Relaxed surfaces of CuGaO2 (P63/mmc)

Miller indices refer to the conventional cell with roughly a = 3.0 Å, c = 11.4 Å. A slab's termination, or an adsorbate's site, needn't be the most stable one. Unless it was free, the lattice is the bulk crystal's, which may come from another functional.

A (10-10) slab (8 Cu, 8 Ga and 16 O atoms), relaxed in r2SCAN:
32
Lattice="2.966 0 0 0 11.4323 0 0 0 23.5582" pbc="T T F"
O 0 6.718 7.088
Cu 0 8.574 7.141
O 0 10.43 7.088
Ga 1.483 5.933 7.944
Ga 1.483 11.216 7.944
O 0 0.995 8.694
O 0 4.721 8.694
Cu 0 2.858 8.803
O 1.483 6.725 9.707
Cu 1.483 8.574 9.731
O 1.483 10.423 9.707
Ga 0 0.048 10.486
Ga 0 5.668 10.486
O 1.483 1.012 11.344
O 1.483 4.704 11.344
Cu 1.483 2.858 11.351
O 0 6.728 12.214
Cu 0 8.574 12.207
O 0 10.421 12.214
Ga 1.483 5.764 13.072
Ga 1.483 11.384 13.072
Cu 0 2.858 13.827
O 0 1.009 13.851
O 0 4.707 13.851
Cu 1.483 8.574 14.755
O 1.483 6.712 14.864
O 1.483 10.437 14.864
Ga 0 0.216 15.614
Ga 0 5.5 15.614
Cu 1.483 2.858 16.417
O 1.483 1.002 16.47
O 1.483 4.714 16.47

A (11-29) slab (22 Cu, 22 Ga and 44 O atoms), relaxed in r2SCAN with the first 35 atoms held:
88
Lattice="5.1372 0 0 2.5686 17.5738 0 0 0 24.7102" pbc="T T F"
Cu 0.856 2.199 10.405
O 1.712 8.093 10.447
O 4.281 13.879 10.363
Ga 2.569 6.311 10.646
O 3.425 4.529 10.845
Cu 4.281 10.423 10.887
O 3.425 16.316 10.929
Ga 2.569 14.535 11.128
O 6.85 12.753 11.328
Cu 3.425 1.073 11.369
O 4.281 6.966 11.411
Ga 5.137 5.185 11.611
O 0.856 3.403 11.81
Cu 1.712 9.296 11.852
O 5.993 15.19 11.894
Ga 5.137 13.408 12.093
O 4.281 11.626 12.292
Cu 3.425 17.52 12.334
O 1.712 5.84 12.376
Ga 2.569 4.058 12.575
O 3.425 2.276 12.775
Cu 4.281 8.17 12.817
O 3.425 14.064 12.858
Ga 2.569 12.282 13.058
O 4.281 4.714 13.341
O 1.712 10.5 13.257
Cu 5.993 16.394 13.299
Ga 5.137 2.932 13.54
O 0.856 1.15 13.74
Cu 1.712 7.044 13.781
O 5.993 12.938 13.823
Ga 5.137 11.156 14.023
O 4.281 9.374 14.222
O 1.712 3.588 14.305
Cu 3.425 15.268 14.264
O 5.114 3.543 7.171
O 6.744 17.555 7.419
O 5.132 11.751 7.648
Ga 4.713 1.817 7.652
Cu 3.897 5.023 7.824
O 6.089 8.185 7.891
O 2.94 2.141 8.118
Ga 5.553 10.048 8.124
Cu 6.37 13.282 8.31
Ga 2.509 0.33 8.37
O 4.239 16.216 8.405
Cu 0.923 4.344 8.541
O 2.187 10.353 8.587
O 3.486 6.753 8.814
Ga 2.621 8.544 8.803
O 0.731 1.047 8.987
Cu 4.238 12.571 9.037
Ga 2.505 16.72 8.981
O 6.807 14.916 9.315
Cu 3.098 3.302 9.506
Ga 5.199 7.419 9.504
O 4.37 9.216 9.461
O 0.915 5.675 9.876
Cu 2.033 11.535 9.976
O 6.013 17.398 10.008
Ga 5.096 15.654 10.09
Ga 2.544 1.795 14.463
O 3.401 0.075 14.681
Cu 4.587 5.952 14.665
O 3.486 11.782 14.812
Ga 2.62 10.047 15.13
O 1.792 8.226 15.224
Cu 5.674 14.163 15.155
O 4.237 2.532 15.357
Ga 5.042 0.712 15.634
Cu 1.67 4.938 15.62
O 3.317 16.467 15.689
Ga 5.18 8.923 15.864
O 6.057 10.693 15.864
O 4.738 7.092 16.085
Cu 3.485 13.119 16.13
O 1.634 1.289 16.322
Ga 5.075 17.112 16.313
Cu 3.825 4.166 16.379
Ga 2.976 7.433 16.556
O 5.516 15.318 16.561
O 3.517 9.27 16.783
Cu 6.461 12.434 16.835
Cu 1.675 3.032 17.048
Ga 7.289 15.64 17.017
O 2.562 5.705 17.053
O 6.728 17.498 17.246
O 2.574 13.939 17.513

A (10-13) slab (20 Cu, 20 Ga and 40 O atoms), relaxed in r2SCAN:
80
Lattice="5.9319 0 0 1.483 13.7869 0 0 0 24.7897" pbc="T T F"
O 4.911 1.588 7.321
Ga 0.406 0.528 7.46
Cu 5.582 3.31 7.523
Cu 2.531 3.145 7.647
O 2.006 1.308 7.686
O 4.645 12.183 7.948
O 1.697 12.576 7.919
O 2.961 7.448 7.957
O 5.928 7.469 7.967
O 2.912 4.906 8.224
O 5.902 4.97 8.227
Ga 1.473 6.33 8.259
Ga 4.439 6.336 8.255
Cu 2.983 8.929 9.049
Cu 5.95 8.944 9.057
Ga 3.196 12.191 9.052
Ga 6.032 12.251 9.094
Cu 4.403 2.004 9.156
Cu 1.664 1.845 9.478
O 2.993 10.52 10.007
O 5.988 10.52 10.031
O 1.458 6.047 10.184
O 4.425 6.046 10.177
Ga 2.944 4.749 10.283
Ga 5.907 4.739 10.281
O 4.414 3.429 10.425
O 1.486 12.692 10.425
O 1.458 3.446 10.461
O 4.465 12.702 10.492
Cu 1.468 7.598 11.195
Cu 4.436 7.602 11.181
Ga 1.506 10.926 11.31
Ga 4.473 10.92 11.322
Cu 5.952 0.462 11.411
Cu 2.96 0.465 11.459
O 1.482 9.135 12.212
O 4.44 9.138 12.196
O 2.963 4.637 12.291
O 5.916 4.624 12.275
Ga 1.483 3.304 12.395
Ga 4.449 3.304 12.395
O 2.982 1.985 12.514
O 5.935 1.972 12.498
O 2.966 11.26 12.578
O 5.941 11.257 12.593
Cu 5.938 6.143 13.33
Cu 2.946 6.147 13.378
Ga 2.943 9.47 13.48
Ga 5.908 9.475 13.468
Cu 2.981 12.797 13.595
Cu 5.945 12.794 13.609
O 1.508 3.163 14.328
O 5.916 7.693 14.297
O 4.484 3.18 14.364
O 2.963 7.703 14.364
Ga 2.991 1.87 14.508
Ga 5.954 1.86 14.506
O 1.508 0.562 14.605
O 4.473 0.563 14.612
O 1.456 9.875 14.783
O 4.393 9.875 14.758
Cu 1.302 4.764 15.312
Cu 4.495 4.605 15.633
Ga 4.349 8.145 15.696
Ga 1.253 8.205 15.737
Cu 1.466 11.467 15.74
Cu 4.431 11.451 15.732
Ga 1.493 0.278 16.531
Ga 4.459 0.273 16.535
O 2.996 1.639 16.563
O 5.986 1.703 16.565
O 5.736 8.213 16.841
O 1.488 12.947 16.833
O 4.453 12.926 16.823
O 2.752 7.819 16.871
Cu 0.434 3.463 17.143
O 0.96 5.3 17.103
Cu 3.316 3.299 17.267
Ga 2.56 6.081 17.329
O 3.987 5.02 17.468

A (11-26) slab (18 Cu, 18 Ga and 36 O atoms), relaxed in r2SCAN:
72
Lattice="5.1372 0 0 0 14.4869 0 0 0 24.6727" pbc="T T F"
O 4.383 10.93 6.953
O 2.634 3.738 7.141
Cu 1.457 5.309 7.534
Ga 2.162 2.194 7.952
Ga 0.099 9.821 7.984
O 1.602 0.349 8.148
O 1.037 7.067 8.176
Cu 4.281 12.235 8.174
O 1.874 9.721 8.32
O 0.394 2.625 8.357
Cu 3.608 4.792 8.352
Ga 2.512 8.052 8.883
Ga 5.084 0.937 8.982
O 4.298 8.86 9.324
O 4.226 13.711 9.304
O 3.509 6.402 9.363
O 3.317 1.685 9.457
Cu 0.586 4.008 9.53
Cu 1.908 11.207 9.451
Ga 0.065 7.129 9.871
Ga 2.483 14.422 9.876
O 1.69 12.732 10.504
Cu 3.406 3.124 10.616
O 0.884 5.473 10.598
O 1.718 7.979 10.645
Cu 4.238 10.316 10.578
O 0.81 0.724 10.698
Ga 2.604 6.284 11.171
Ga 5.101 13.509 11.16
O 3.419 4.586 11.722
O 4.302 7.095 11.742
O 4.28 11.817 11.706
Cu 0.833 2.186 11.838
Cu 1.73 9.456 11.783
O 3.395 14.312 11.754
Ga 0 5.378 12.336
Ga 2.569 12.622 12.336
Cu 4.304 8.571 12.835
Cu 3.408 1.3 12.89
O 0.835 3.662 12.931
O 1.742 10.931 12.918
O 1.718 6.171 12.951
O 0.857 13.427 12.967
Ga 2.533 4.473 13.502
Ga 0.036 11.735 13.513
O 3.419 2.778 14.027
O 4.327 10.033 13.975
Cu 0.899 0.441 14.095
O 4.253 5.284 14.075
Cu 1.731 7.632 14.056
O 3.447 12.512 14.169
Ga 5.072 3.628 14.801
Ga 2.654 10.822 14.796
Cu 4.551 6.749 15.142
O 1.82 9.072 15.215
Cu 3.229 14.036 15.221
O 0.839 1.897 15.348
O 1.628 4.355 15.31
O 0.911 11.533 15.369
Ga 0.054 9.82 15.691
Ga 2.625 2.705 15.789
Cu 1.529 5.965 16.321
O 4.744 8.131 16.315
O 3.263 1.035 16.352
O 4.101 3.69 16.497
O 3.536 10.408 16.525
Cu 0.856 13.008 16.499
Ga 5.038 0.936 16.688
Ga 2.975 8.563 16.721
Cu 3.68 5.447 17.138
O 2.503 7.018 17.532
O 0.754 14.313 17.72

A (10-16) slab (14 Cu, 14 Ga and 28 O atoms), relaxed in r2SCAN:
56
Lattice="2.966 0 0 0 19.189 0 0 0 23.9204" pbc="T T F"
O 1.483 2.302 7.101
O 1.483 14.859 7.155
Ga 0 3.465 7.531
O 1.483 11.308 7.552
Cu 0 17.553 7.557
O 1.483 4.766 7.652
Ga 1.483 13.194 7.759
Cu 0 7.321 8.079
O 0 0.024 8.5
Cu 1.483 15.919 8.611
Ga 1.483 1.332 8.778
Ga 0 10.926 8.768
O 0 12.943 8.917
O 0 8.956 9.035
Cu 1.483 5.732 9.177
O 0 2.587 9.295
O 1.483 17.111 10.065
O 1.483 10.837 10.2
Ga 0 18.464 10.344
Ga 1.483 8.916 10.399
Cu 0 13.98 10.388
O 1.483 6.88 10.637
O 1.483 0.536 10.681
Cu 0 3.656 10.782
O 0 8.777 11.716
Cu 1.483 11.954 11.724
O 0 15.137 11.768
Ga 0 6.811 11.96
Ga 1.483 16.406 11.96
Cu 1.483 1.669 12.196
O 0 4.845 12.204
O 0 17.674 12.153
Cu 0 9.966 13.138
O 1.483 13.087 13.239
O 1.483 6.742 13.283
Ga 1.483 4.706 13.522
Cu 0 18.831 13.532
Ga 0 14.347 13.577
O 1.483 2.785 13.72
O 1.483 15.7 13.855
O 0 11.035 14.626
Cu 1.483 7.89 14.744
O 0 4.666 14.886
O 0 0.679 15.003
Ga 1.483 12.291 15.143
Ga 0 2.696 15.152
Cu 1.483 16.892 15.31
O 0 13.598 15.421
Cu 0 6.302 15.842
Ga 1.483 0.428 16.161
O 1.483 8.856 16.268
O 1.483 2.314 16.368
Ga 0 10.157 16.39
Cu 0 15.258 16.363
O 1.483 11.32 16.82
O 1.483 17.952 16.766

A (10-15) slab (28 Cu, 28 Ga and 56 O atoms), relaxed in r2SCAN:
112
Lattice="5.9319 0 0 1.483 17.1942 0 0 0 26.095" pbc="T T F"
O 4.778 15.29 7.421
Ga 0.473 0.362 7.618
O 1.803 15.744 7.574
O 4.947 1.371 7.745
O 1.47 6.524 7.746
O 4.436 6.541 7.745
O 2.085 1.013 8.046
Ga 2.949 7.727 8.054
Ga 5.928 7.728 8.06
O 1.478 9.038 8.054
O 4.442 9.05 8.07
Cu 5.6 3.021 8.318
Cu 3.164 11.539 8.286
Cu 5.808 11.547 8.29
Cu 2.636 2.832 8.379
Ga 3.32 15.071 8.471
Ga 6.121 15.142 8.604
O 6.019 13.239 9.126
O 3.027 13.266 9.084
O 2.941 4.407 9.392
O 5.914 4.459 9.418
Ga 1.472 5.728 9.523
Ga 4.426 5.736 9.526
Cu 1.507 10.144 9.485
Cu 4.459 1.386 9.642
Cu 4.47 10.041 9.591
Cu 1.651 1.26 9.875
O 2.953 7.026 9.895
O 5.919 7.04 9.897
O 4.464 15.297 10.047
O 1.451 15.28 10.057
Ga 1.536 13.39 10.467
Ga 4.506 13.398 10.488
O 1.515 11.392 10.862
O 4.475 11.384 10.885
O 1.456 2.524 11.236
O 4.424 2.506 11.18
Cu 2.968 8.213 11.274
Cu 5.916 8.22 11.276
Ga 2.949 3.848 11.362
Ga 5.912 3.85 11.373
Cu 1.489 16.568 11.378
Cu 4.426 16.567 11.389
O 1.466 5.131 11.511
O 4.426 5.129 11.513
O 3 13.387 11.78
O 5.964 13.38 11.802
Ga 2.981 11.437 12.186
Ga 5.95 11.442 12.19
O 2.963 9.49 12.593
O 5.925 9.493 12.6
O 2.961 0.555 12.817
O 5.951 0.554 12.812
Cu 4.421 6.349 12.904
Cu 1.463 6.357 12.89
Ga 4.449 1.865 13.017
Ga 1.482 1.899 13.078
Cu 2.994 14.61 13.191
Cu 5.952 14.601 13.205
O 2.971 3.209 13.278
O 5.913 3.21 13.283
O 1.49 11.465 13.495
O 4.452 11.469 13.502
Ga 1.465 9.516 13.905
Ga 4.434 9.522 13.909
O 1.451 7.579 14.293
O 4.415 7.572 14.315
O 2.988 15.83 14.582
O 5.949 15.828 14.584
Cu 2.989 4.391 14.706
Cu 5.926 4.391 14.717
Ga 1.503 17.108 14.722
Ga 4.466 17.11 14.733
Cu 1.499 12.738 14.819
Cu 4.447 12.746 14.821
O 4.476 1.24 14.859
O 1.508 1.258 14.915
O 2.939 9.575 15.21
O 5.9 9.566 15.233
Ga 2.909 7.561 15.607
Ga 5.879 7.568 15.628
O 2.951 5.662 16.048
O 5.964 5.679 16.038
Cu 4.281 2.504 16.22
O 1.496 13.919 16.198
O 4.462 13.932 16.2
Cu 1.473 2.378 16.452
Cu 2.944 10.917 16.504
Cu 5.908 10.814 16.61
Ga 2.989 15.223 16.569
Ga 5.943 15.23 16.572
O 1.501 16.499 16.677
O 4.474 16.551 16.703
O 1.396 7.719 16.969
O 4.388 7.693 17.011
Ga 1.294 5.816 17.49
Ga 4.095 5.887 17.624
Cu 3.296 0.933 17.716
Cu 0.332 0.743 17.777
Cu 1.607 9.411 17.805
Cu 4.251 9.419 17.809
O 3.847 2.751 18.049
O 2.973 11.908 18.025
O 5.937 11.921 18.041
Ga 1.487 13.231 18.035
Ga 4.466 13.231 18.041
O 2.979 14.417 18.35
O 5.945 14.435 18.349
O 0.984 2.393 18.35
Ga 5.459 3.402 18.477
O 5.612 5.214 18.521
O 2.637 5.668 18.674

A (10-17) slab (32 Cu, 32 Ga and 64 O atoms), relaxed in r2SCAN:
128
Lattice="5.9319 0 0 1.483 21.307 0 0 0 25.1656" pbc="T T F"
O 5.228 5.342 7.305
O 2.277 5.083 7.519
Ga 0.667 4.23 7.634
O 1.47 14.495 7.691
O 4.437 14.499 7.672
O 1.465 10.927 7.824
O 4.434 10.935 7.82
Cu 2.702 6.973 7.92
Cu 5.778 7.027 7.973
O 4.407 21.029 8.009
O 1.497 21.275 8.075
Ga 1.468 12.784 8.167
Ga 4.432 12.795 8.167
Cu 2.869 17.136 8.262
Cu 6.018 17.136 8.261
O 0.368 2.573 8.432
Ga 4.38 0.833 8.497
Ga 1.573 0.993 8.542
O 3.14 2.18 8.752
Ga 2.951 10.443 9.001
Ga 5.914 10.454 9.011
Cu 4.456 5.346 9.075
O 2.941 8.46 9.121
O 5.927 8.481 9.147
Cu 1.478 15.418 9.234
Cu 4.443 15.473 9.182
O 2.95 12.466 9.303
O 5.915 12.469 9.305
O 2.939 18.749 9.301
O 5.95 18.749 9.292
Cu 1.929 5.307 9.354
Ga 4.436 19.989 9.657
Ga 1.492 20.055 9.697
Cu 6.068 3.369 10.162
O 5.928 21.227 10.231
O 2.974 21.278 10.22
Cu 3.135 3.232 10.265
O 1.469 10.292 10.437
O 4.428 10.278 10.423
Ga 4.428 8.341 10.5
Ga 1.467 8.367 10.526
O 4.415 6.35 10.697
O 1.482 16.536 10.749
O 4.448 16.55 10.726
O 1.467 6.388 10.76
Cu 2.95 13.387 10.848
Cu 5.932 13.387 10.851
Ga 2.961 17.866 11.108
Ga 5.935 17.873 11.101
O 1.486 19.117 11.524
O 4.445 19.109 11.504
Cu 1.487 0.859 11.821
Cu 4.459 0.862 11.812
O 2.96 8.19 11.845
O 5.905 8.179 11.848
O 2.988 4.171 11.873
O 5.936 4.154 11.862
Ga 2.961 6.219 12.031
Ga 5.908 6.202 11.989
Cu 1.479 11.28 12.049
Cu 4.436 11.273 12.032
O 2.963 14.45 12.306
O 5.935 14.447 12.311
Ga 1.482 15.705 12.595
Ga 4.45 15.702 12.57
O 2.969 16.958 12.859
O 5.929 16.961 12.854
Ga 1.488 3.882 13.135
Cu 1.496 20.135 13.133
Cu 4.453 20.127 13.117
Ga 4.473 3.899 13.176
O 1.489 1.91 13.32
O 4.476 1.921 13.318
O 1.461 5.93 13.293
O 4.445 5.947 13.303
Cu 2.962 9.242 13.345
Cu 5.922 9.239 13.353
O 4.446 12.291 13.642
O 1.487 12.298 13.662
Ga 2.971 13.541 14.057
Ga 5.929 13.534 14.064
Cu 2.982 18.02 14.317
Cu 5.931 18.02 14.314
O 2.982 3.713 14.405
O 1.484 14.858 14.44
O 4.45 14.871 14.417
O 5.966 3.751 14.468
Ga 2.982 1.734 14.64
Ga 5.953 1.759 14.666
O 1.504 21.13 14.743
O 4.463 21.116 14.729
Cu 1.314 6.868 14.9
O 2.958 10.13 14.945
O 5.936 10.18 14.935
Cu 4.313 6.732 15.003
Ga 1.496 11.419 15.508
Ga 4.44 11.353 15.468
Cu 2.52 4.793 15.812
O 2.993 12.659 15.864
O 5.914 12.659 15.873
Cu 4.454 15.989 15.932
O 2.981 18.942 15.863
O 5.949 18.939 15.861
O 1.508 1.641 16.045
O 4.454 1.619 16.018
Cu 1.489 15.934 15.983
Cu 5.925 4.755 16.09
Ga 2.981 20.965 16.164
Ga 5.95 20.954 16.154
O 1.309 7.921 16.413
Ga 2.876 9.108 16.623
O 4.081 7.527 16.733
Ga 6.001 9.268 16.669
Cu 3.063 14.271 16.904
Cu 5.846 14.272 16.904
Ga 1.5 18.612 16.999
Ga 4.464 18.623 16.999
O 4.435 10.133 17.091
Cu 1.747 3.127 17.245
Cu 4.603 3.074 17.193
O 1.525 10.379 17.156
O 1.498 20.472 17.345
O 4.466 20.48 17.342
Ga 3.782 5.871 17.532
O 1.495 16.908 17.494
O 4.462 16.912 17.475
O 2.172 5.017 17.647
O 5.153 4.759 17.86

A (10-12) slab (20 Cu, 20 Ga and 40 O atoms), relaxed in r2SCAN:
80
Lattice="5.9319 0 0 0 12.5335 0 0 0 25.8998" pbc="T T F"
O 0.006 9.54 7.092
O 3.529 11.429 7.234
Cu 2.158 0.129 7.93
Cu 4.49 0.285 7.917
O 1.527 4.344 7.868
O 4.484 4.362 7.866
Ga 4.495 10.104 8.104
Ga 0.055 3.316 8.365
Ga 3.017 3.3 8.361
Ga 1.231 9.402 8.393
O 1.594 1.854 8.55
O 4.607 1.962 8.612
Cu 1.448 6.011 8.65
Cu 4.446 5.995 8.718
O 1.392 7.739 9.336
O 2.867 9.871 9.252
O 4.41 7.672 9.442
O 5.79 10.008 9.619
Cu 2.867 11.571 10.181
O 0.082 3.331 10.306
O 3.019 3.307 10.298
Cu 0.001 11.655 10.357
Ga 2.948 8.242 10.519
Ga 1.536 2.03 10.579
Ga 4.501 2.06 10.614
Ga 5.828 8.265 10.598
O 0.038 0.823 10.989
O 2.999 0.751 10.952
Cu 0.045 5.009 11.06
Cu 2.981 4.994 11.055
O 1.468 8.876 11.718
O 2.941 6.682 11.771
O 5.929 6.697 11.783
O 4.384 8.882 11.796
Cu 1.47 10.565 12.512
O 1.511 2.28 12.594
O 4.454 2.271 12.591
Cu 4.408 10.567 12.56
Ga 2.957 0.975 12.927
Ga 1.483 7.269 12.95
Ga 4.449 7.269 12.95
Ga 0.009 1.03 12.973
Cu 4.49 3.972 13.339
O 1.454 12.259 13.306
O 4.444 12.268 13.309
Cu 1.496 3.973 13.388
O 4.514 5.657 14.104
O 2.969 7.842 14.117
O 0.025 7.857 14.129
O 1.498 5.663 14.182
Cu 2.921 9.53 14.84
Cu 5.917 9.545 14.845
O 2.928 1.183 14.911
O 5.899 1.254 14.948
Ga 3.07 6.274 15.302
Ga 1.43 12.509 15.321
Ga 4.397 12.478 15.285
Ga 0.018 6.296 15.381
Cu 2.965 2.884 15.543
O 2.884 11.208 15.594
O 5.879 11.232 15.602
Cu 0.099 2.968 15.719
O 3.108 4.531 16.281
O 4.487 6.867 16.458
O 0.099 4.668 16.648
O 1.574 6.8 16.563
Cu 1.518 8.528 17.25
Cu 4.452 8.544 17.182
O 4.291 0.044 17.288
O 1.372 0.151 17.35
Ga 1.735 5.137 17.507
Ga 2.911 11.223 17.535
Ga 5.881 11.239 17.539
Ga 4.403 4.435 17.795
Cu 4.408 1.721 17.983
Cu 0.808 1.876 17.969
O 1.439 10.195 18.032
O 4.414 10.177 18.034
O 5.369 3.11 18.666
O 2.96 4.999 18.808

A (11-29) slab (22 Cu, 22 Ga and 44 O atoms), relaxed in r2SCAN with the first 32 atoms held:
88
Lattice="5.1372 0 0 2.5686 17.5738 0 0 0 24.5527" pbc="T T F"
Ga 2.569 8.563 10.447
O 3.425 6.782 10.646
O 0.856 0.995 10.73
Cu 4.281 12.675 10.688
Ga 2.569 16.787 10.929
O 6.85 15.005 11.128
Cu 3.425 3.325 11.17
O 4.281 9.219 11.212
Ga 5.137 7.437 11.411
O 0.856 5.655 11.611
Cu 1.712 11.549 11.652
O 5.993 17.443 11.694
Ga 5.137 15.661 11.894
Cu 0.856 2.199 12.135
O 4.281 13.879 12.093
O 1.712 8.093 12.177
Ga 2.569 6.311 12.376
O 3.425 4.529 12.575
Cu 4.281 10.423 12.617
O 3.425 16.316 12.659
Ga 2.569 14.535 12.858
Cu 3.425 1.073 13.1
O 4.281 6.966 13.141
O 6.85 12.753 13.058
Ga 5.137 5.185 13.341
O 0.856 3.403 13.54
Cu 1.712 9.296 13.582
O 5.993 15.19 13.624
Ga 5.137 13.408 13.823
O 4.281 11.626 14.023
O 1.712 5.84 14.106
Cu 3.425 17.52 14.064
O 4.299 2.295 7.291
O 5.144 14.022 7.48
Ga 4.898 4.167 7.557
O 6.101 10.457 7.71
Cu 3.833 7.347 7.807
O 3.039 4.425 7.881
Ga 5.558 12.305 7.942
Cu 6.35 15.531 8.141
O 1.745 0.879 8.206
Ga 2.609 2.586 8.171
Cu 5.845 6.259 8.405
O 2.195 12.627 8.397
O 3.482 9.069 8.634
Ga 2.625 10.82 8.632
Ga 5.151 1.401 8.813
O 0.871 3.228 8.914
Cu 4.212 14.825 8.858
O 6.821 17.153 9.119
Cu 3.131 5.553 9.296
Ga 5.213 9.664 9.337
O 4.383 11.482 9.266
O 6.026 7.878 9.619
O 3.488 2.07 9.832
Cu 2.038 13.782 9.802
Ga 2.549 0.333 9.9
O 4.236 16.119 10.185
Cu 0.906 4.391 10.297
O 1.737 10.312 10.274
Ga 2.528 4.067 14.273
O 3.37 2.311 14.479
O 3.486 14.107 14.549
Cu 4.195 8.172 14.571
O 1.651 10.545 14.895
Ga 2.613 12.296 14.86
Cu 5.665 16.401 14.953
O 4.265 4.711 15.093
Ga 5.031 2.938 15.428
O 0.726 1.123 15.487
Cu 1.215 7.298 15.514
O 6.081 13.085 15.597
Cu 3.51 15.371 15.894
O 4.104 9.304 15.959
Ga 5.178 11.067 16.018
Ga 2.485 1.783 16.12
O 1.604 3.506 16.149
Cu 3.81 6.221 16.194
O 5.487 17.551 16.356
O 3.511 11.808 16.509
Ga 2.588 10.146 16.632
Cu 6.526 14.647 16.597
Ga 4.691 0.304 16.821
Cu 1.745 5.205 16.939
O 4.142 2.149 17.043
O 2.299 6.934 17.016
O 2.557 16.164 17.266
O 6.186 10.442 17.455

A (21-30) slab (22 Cu, 22 Ga and 44 O atoms), relaxed in r2SCAN:
88
Lattice="7.8472 0 0 0 11.4323 0 0 0 24.4957" pbc="T T F"
O 0.703 6.691 7.062
O 0.703 10.457 7.062
Cu 0.723 8.574 7.181
Ga 2.163 0.015 7.605
O 3.689 1.007 7.635
O 3.689 4.709 7.635
Ga 2.163 5.701 7.605
Cu 3.588 2.858 7.751
O 5.673 6.745 8.046
O 5.673 10.404 8.046
Cu 5.711 8.574 8.14
Ga 7.308 5.967 8.392
Ga 7.308 11.181 8.392
O 0.973 1.012 8.713
O 0.973 4.704 8.713
Cu 1.001 2.858 8.838
O 2.816 6.736 9.072
Cu 2.788 8.574 9.134
O 2.816 10.412 9.072
Ga 4.518 0.017 9.191
Ga 4.518 5.7 9.191
O 6.171 1.007 9.571
Cu 6.186 2.858 9.633
O 6.171 4.709 9.571
O 0.048 6.739 10.052
Cu 0.049 8.574 10.095
O 0.048 10.409 10.052
Ga 1.694 0.029 10.379
Ga 1.694 5.687 10.379
O 3.364 1.008 10.604
Cu 3.353 2.858 10.602
O 3.364 4.708 10.604
O 5.047 6.711 10.936
Cu 5.058 8.574 10.93
O 5.047 10.438 10.936
Ga 6.705 0.018 11.247
Ga 6.705 5.698 11.247
O 0.549 1.011 11.617
Cu 0.556 2.858 11.621
O 0.549 4.705 11.617
Cu 2.257 8.574 11.95
O 2.25 6.727 11.957
O 2.25 10.422 11.957
Ga 3.924 0 12.248
Ga 3.924 5.716 12.248
O 5.598 1.011 12.539
Cu 5.59 2.858 12.546
O 5.598 4.706 12.539
O 7.299 6.727 12.878
Cu 7.291 8.574 12.875
O 7.299 10.422 12.878
Ga 1.143 5.734 13.249
Ga 1.143 11.414 13.249
O 2.8 0.995 13.56
Cu 2.789 2.858 13.565
O 2.8 4.721 13.56
O 4.483 6.725 13.892
Cu 4.494 8.574 13.893
O 4.483 10.424 13.892
Ga 6.153 5.745 14.117
Ga 6.153 11.403 14.117
O 7.799 1.023 14.444
Cu 7.798 2.858 14.401
O 7.799 4.693 14.444
O 1.676 6.724 14.925
Cu 1.661 8.574 14.862
O 1.676 10.425 14.925
Ga 3.329 5.733 15.304
Ga 3.329 11.416 15.304
O 5.031 1.02 15.423
Cu 5.06 2.858 15.362
O 5.031 4.696 15.423
Cu 6.846 8.574 15.657
O 6.874 6.728 15.783
O 6.874 10.421 15.783
Ga 0.539 0.251 16.104
Ga 0.539 5.465 16.104
O 2.174 1.029 16.45
Cu 2.136 2.858 16.356
O 2.174 4.688 16.45
Cu 4.259 8.574 16.744
Ga 5.684 5.732 16.89
O 4.158 6.723 16.861
O 4.158 10.425 16.861
Ga 5.684 11.417 16.89
Cu 7.124 2.858 17.314
O 7.144 0.975 17.434
O 7.144 4.741 17.434
